Relaxed structures: P3121 AlPO4(10-10) on Fd-3m C(110)

1 cell of AlPO4(10-10) on 6 of C(110), with [1-210] along [1-10]; the film is strained by +2.9% and −1.9% in the plane and −0.7% along its normal. The learned potential PET-MAD placed the film on the substrate, for up to three pairs of terminations. DFT then relaxed up to 6 Å on each side of the interface, with the rest of the substrate held and the rest of the film rigid, and the same atoms of each slab alone.

The interface (15 Al, 132 C, 12 H, 60 O and 15 P atoms), relaxed in r2SCAN+rVV10:
234
Lattice="5.0329 0 0 0 10.6764 0 0 0 51.84" pbc="T T F"
H 2.515 1.197 6.818
H 5.032 1.197 6.818
H 1.258 3.25 6.818
H 3.774 3.25 6.818
H 2.515 4.755 6.818
H 5.032 4.755 6.818
H 1.258 6.809 6.818
H 3.774 6.809 6.818
H 2.515 8.314 6.818
H 5.032 8.314 6.818
H 1.258 10.368 6.818
H 3.774 10.368 6.818
C 0 1.797 7.729
C 2.516 1.797 7.729
C 1.258 2.65 7.729
C 3.775 2.65 7.729
C 0 5.356 7.729
C 2.516 5.356 7.729
C 1.258 6.209 7.729
C 3.775 6.209 7.729
C 0 8.915 7.729
C 2.516 8.915 7.729
C 1.258 9.768 7.729
C 3.775 9.768 7.729
C 1.258 0.003 8.957
C 3.774 0.003 8.957
C 0 0.886 8.958
C 2.516 0.886 8.958
C 1.258 3.561 8.957
C 3.774 3.561 8.957
C 0 4.444 8.958
C 2.516 4.444 8.958
C 1.258 7.12 8.957
C 3.774 7.12 8.957
C 0 8.003 8.958
C 2.516 8.003 8.958
C 0 1.778 10.214
C 2.517 1.778 10.214
C 1.258 2.669 10.213
C 3.774 2.669 10.213
C 0 5.337 10.214
C 2.517 5.337 10.214
C 1.258 6.227 10.213
C 3.774 6.227 10.213
C 0 8.896 10.214
C 2.517 8.896 10.214
C 1.258 9.786 10.213
C 3.774 9.786 10.213
C 1.258 0 11.468
C 3.775 0 11.468
C 0 0.89 11.468
C 2.517 0.89 11.468
C 1.258 3.559 11.468
C 3.775 3.559 11.468
C 0 4.449 11.468
C 2.517 4.449 11.468
C 1.258 7.118 11.468
C 3.775 7.118 11.468
C 0 8.007 11.468
C 2.517 8.007 11.468
C 0 1.779 12.726
C 2.517 1.779 12.726
C 1.258 2.669 12.726
C 3.775 2.669 12.726
C 0 5.338 12.726
C 2.517 5.338 12.726
C 1.258 6.228 12.726
C 3.775 6.228 12.726
C 0 8.897 12.726
C 2.517 8.897 12.726
C 1.258 9.787 12.726
C 3.775 9.787 12.726
C 1.258 0 13.985
C 3.775 0 13.985
C 0 0.89 13.985
C 2.517 0.89 13.985
C 1.258 3.559 13.985
C 3.775 3.559 13.985
C 0 4.449 13.985
C 2.517 4.449 13.985
C 1.258 7.118 13.985
C 3.775 7.118 13.985
C 0 8.007 13.985
C 2.517 8.007 13.985
C 0 1.779 15.243
C 2.517 1.779 15.243
C 1.258 2.669 15.243
C 3.775 2.669 15.243
C 0 5.338 15.243
C 2.517 5.338 15.243
C 1.258 6.228 15.243
C 3.775 6.228 15.243
C 0 8.897 15.243
C 2.517 8.897 15.243
C 1.258 9.787 15.243
C 3.775 9.787 15.243
C 1.258 0 16.501
C 3.775 0 16.501
C 0 0.89 16.501
C 2.517 0.89 16.501
C 1.258 3.559 16.501
C 3.775 3.559 16.501
C 0 4.449 16.501
C 2.517 4.449 16.501
C 1.258 7.118 16.501
C 3.775 7.118 16.501
C 0 8.007 16.501
C 2.517 8.007 16.501
C 0.002 8.896 17.75
C 3.779 9.77 17.745
C 0.004 1.777 17.755
C 2.52 1.777 17.756
C 1.262 2.665 17.759
C 3.777 2.665 17.761
C 0 5.349 17.758
C 2.516 5.346 17.757
C 1.26 6.235 17.756
C 3.772 6.234 17.755
C 2.517 8.897 17.76
C 1.262 9.78 17.755
C 3.781 0.005 19.046
C 0.012 0.827 19.044
C 2.52 0.828 19.045
C 1.254 7.181 19.047
C 3.767 7.177 19.038
C 2.507 8.027 19.04
C 5.027 8 19.032
C 1.272 10.655 19.019
C 1.257 3.596 19.052
C 3.775 3.598 19.055
C 2.515 4.42 19.055
C 5.032 4.423 19.055
C 0.005 1.88 20.072
C 2.517 1.874 20.089
C 3.775 2.55 20.101
C 1.261 2.559 20.106
C 2.512 5.467 20.095
C 5.031 5.471 20.095
C 3.768 6.149 20.105
C 1.255 6.153 20.112
C 3.798 9.638 20.077
C 5.012 8.951 20.186
C 1.239 9.758 20.244
C 2.533 8.902 20.326
O 1.109 10.609 21.426
Al 2.932 8.323 22.276
O 4.068 9.658 22.75
P 0.523 9.974 22.753
O 3.646 7.01 23.111
O 1.419 8.804 23.116
O 0.653 0.461 23.755
O 0.641 5.914 24.177
P 4.348 6.513 24.396
O 3.313 5.611 25.1
Al 4.764 0.554 25.198
O 4.471 7.773 25.373
O 3.101 10.639 25.361
O 4.813 2.11 25.854
O 0.764 9.999 26.31
O 0.711 4.344 26.362
Al 2.295 5.077 26.353
P 2.317 10.312 26.631
P 4.781 3.289 26.848
Al 4.642 8.517 26.87
O 3.358 3.793 27.031
O 3.019 9.146 27.315
O 2.29 0.851 27.532
O 2.119 6.338 27.611
O 0.246 2.744 28.19
O 0.354 7.953 28.337
Al 1.25 1.45 28.783
P 1.244 6.791 28.78
O 0.36 5.627 29.228
O 0.249 0.152 29.373
O 2.137 7.279 29.916
O 2.227 2.068 30.076
O 3.13 4.354 30.518
O 3.332 9.813 30.51
Al 4.737 4.997 30.707
P 4.747 10.34 30.715
P 2.23 3.241 31.058
Al 2.222 8.587 31.065
O 0.815 3.771 31.264
O 0.613 9.227 31.257
O 4.744 0.838 31.696
O 4.654 6.309 31.85
O 2.762 2.744 32.398
O 2.871 7.953 32.545
Al 3.766 1.45 32.991
P 3.76 6.791 32.988
O 2.876 5.627 33.436
O 2.766 0.152 33.581
O 4.653 7.279 34.124
O 4.743 2.068 34.284
O 0.614 4.354 34.726
O 0.816 9.813 34.718
Al 2.221 4.997 34.915
P 2.231 10.34 34.923
P 4.746 3.241 35.266
Al 4.738 8.587 35.273
O 3.332 3.771 35.471
O 3.129 9.227 35.465
O 2.227 0.838 35.904
O 2.138 6.309 36.058
O 0.246 2.744 36.606
O 0.354 7.953 36.752
Al 1.25 1.45 37.199
P 1.244 6.791 37.196
O 0.36 5.627 37.644
O 0.249 0.152 37.789
O 2.135 7.28 38.335
O 2.177 2.169 38.499
O 2.974 4.504 38.912
O 3.365 9.821 38.987
Al 4.632 5.15 39.131
P 4.782 10.347 39.156
P 2.198 3.321 39.483
Al 2.267 8.552 39.555
O 0.69 9.296 39.717
O 0.656 3.667 39.833
O 4.785 0.899 40.083
O 4.766 6.408 40.253
O 2.912 2.906 40.773
Al 4.605 2.36 40.933
O 2.958 7.955 40.993
P 3.994 6.941 41.532
O 3.125 5.676 41.909
O 0.061 2.39 42.532
O 4.874 7.424 42.591
Al 2.647 4.725 43.218
O 0.99 4.486 43.393
P 0.162 3.226 43.871
O 3.756 3.797 44.084
O 0.74 2.493 44.982

The strained slab of P3121 AlPO4(10-10) alone (15 Al, 60 O and 15 P atoms), relaxed in r2SCAN+rVV10:
90
Lattice="5.0329 0 0 0 10.6764 0 0 0 38.4" pbc="T T F"
O 1.982 0.081 7.471
O 4.988 9.29 8.063
P 1.28 9.997 8.492
Al 3.803 8.35 8.817
O 2.191 8.826 9.1
O 4.498 6.818 9.206
O 0.803 0.156 9.736
P 4.885 6.566 10.687
O 1.295 6.189 10.899
Al 4.964 0.504 11.126
O 3.848 5.649 11.28
O 4.646 7.998 11.323
O 3.29 10.587 11.346
O 4.923 2.033 11.821
Al 2.394 5.178 12.193
O 0.955 4.172 12.285
O 0.952 10.029 12.35
P 2.504 10.341 12.635
P 4.921 3.244 12.797
O 3.524 3.817 12.921
Al 4.822 8.64 12.916
O 3.184 9.18 13.353
O 2.482 0.894 13.509
O 2.248 6.319 13.584
O 0.374 2.716 14.159
O 0.483 7.925 14.306
P 1.372 6.762 14.749
Al 1.378 1.421 14.752
O 0.488 5.598 15.198
O 0.378 0.123 15.342
O 2.265 7.251 15.885
O 2.355 2.039 16.045
O 3.259 4.325 16.487
O 3.461 9.785 16.479
Al 4.866 4.968 16.677
P 4.876 10.312 16.685
P 2.358 3.213 17.027
Al 2.35 8.559 17.034
O 0.944 3.742 17.233
O 0.741 9.199 17.226
O 4.872 0.809 17.666
O 4.783 6.281 17.82
O 2.891 2.716 18.367
O 2.999 7.925 18.514
Al 3.894 1.421 18.96
P 3.889 6.762 18.957
O 3.005 5.598 19.406
O 2.894 0.123 19.55
O 4.782 7.251 20.093
O 4.872 2.039 20.253
O 0.742 4.325 20.695
O 0.945 9.785 20.687
Al 2.35 4.968 20.884
P 2.359 10.312 20.893
P 4.875 3.213 21.235
Al 4.867 8.559 21.242
O 3.46 3.742 21.441
O 3.258 9.199 21.434
O 2.356 0.809 21.874
O 2.266 6.281 22.027
O 0.374 2.716 22.575
O 0.483 7.925 22.722
Al 1.378 1.421 23.168
P 1.372 6.762 23.165
O 0.488 5.598 23.614
O 0.378 0.123 23.758
O 2.264 7.252 24.304
O 2.305 2.14 24.468
O 3.103 4.476 24.881
O 3.494 9.792 24.956
Al 4.76 5.122 25.1
P 4.91 10.318 25.126
P 2.326 3.292 25.453
Al 2.395 8.524 25.524
O 0.818 9.267 25.686
O 0.785 3.638 25.802
O 4.914 0.87 26.053
O 4.895 6.38 26.223
O 3.04 2.877 26.742
Al 4.734 2.331 26.902
O 3.086 7.926 26.962
P 4.123 6.913 27.501
O 3.253 5.648 27.878
O 0.19 2.362 28.501
O 5.002 7.395 28.56
Al 2.776 4.696 29.188
O 1.119 4.457 29.363
P 0.291 3.197 29.841
O 3.885 3.768 30.053
O 0.869 2.465 30.952
